Relaxed structures: Fm-3m Pt(100) on Fm-3m NdS(100)

2 cells of Pt(100) on 1 of NdS(100), with [010] along [011]; the film is strained by +3.0% and +3.0% in the plane and −5.2% along its normal. The learned potential PET-MAD placed the film on the substrate, for up to three pairs of terminations. DFT then relaxed up to 6 Å on each side of the interface, with the rest of the substrate held and the rest of the film rigid, and the same atoms of each slab alone.

The interface (5 Nd, 12 Pt and 5 S atoms), relaxed in r2SCAN+rVV10:
22
Lattice="4.0555 0 0 0 4.0555 0 0 0 38.4" pbc="T T F"
S 2.029 2.035 7.012
Nd 0 0.007 7.27
S 0 0.006 10.099
Nd 2.029 2.033 10.081
Nd 0 0 13.038
S 2.028 2.028 13.038
S 0 0.007 15.922
Nd 2.029 2.034 16.01
S 2.028 2.048 18.73
Nd 0 0.024 19.754
Pt 2.028 0.021 21.989
Pt 0 2.049 21.989
Pt 4.055 0.022 23.9
Pt 2.027 2.05 23.876
Pt 2.027 0.022 25.748
Pt 4.055 2.05 25.748
Pt 4.055 0.022 27.578
Pt 2.027 2.05 27.578
Pt 2.029 0.022 29.44
Pt 0.001 2.05 29.44
Pt 0.002 0.024 31.254
Pt 2.03 2.051 31.254

The slab of Fm-3m NdS(100) alone (5 Nd and 5 S atoms), relaxed in r2SCAN+rVV10:
10
Lattice="4.0555 0 0 0 4.0555 0 0 0 25.6" pbc="T T F"
S 2.029 2.035 6.771
Nd 0 0.007 7.03
Nd 2.029 2.033 9.841
S 0 0.006 9.859
Nd 0 0 12.798
S 2.028 2.028 12.798
S 0 4.054 15.604
Nd 2.028 2.027 15.673
Nd 4.055 4.054 18.313
S 2.027 2.026 18.659

The strained slab of Fm-3m Pt(100) alone (12 Pt atoms), relaxed in r2SCAN+rVV10:
12
Lattice="4.0555 0 0 0 4.0555 0 0 0 22.4" pbc="T T F"
Pt 2.022 0.04 6.657
Pt 4.05 2.067 6.657
Pt 4.05 0.04 8.453
Pt 2.022 2.067 8.453
Pt 2.022 0.04 10.285
Pt 4.05 2.067 10.285
Pt 4.05 0.04 12.131
Pt 2.022 2.067 12.131
Pt 2.024 0.04 13.993
Pt 4.052 2.067 13.993
Pt 4.052 0.041 15.807
Pt 2.024 2.069 15.807
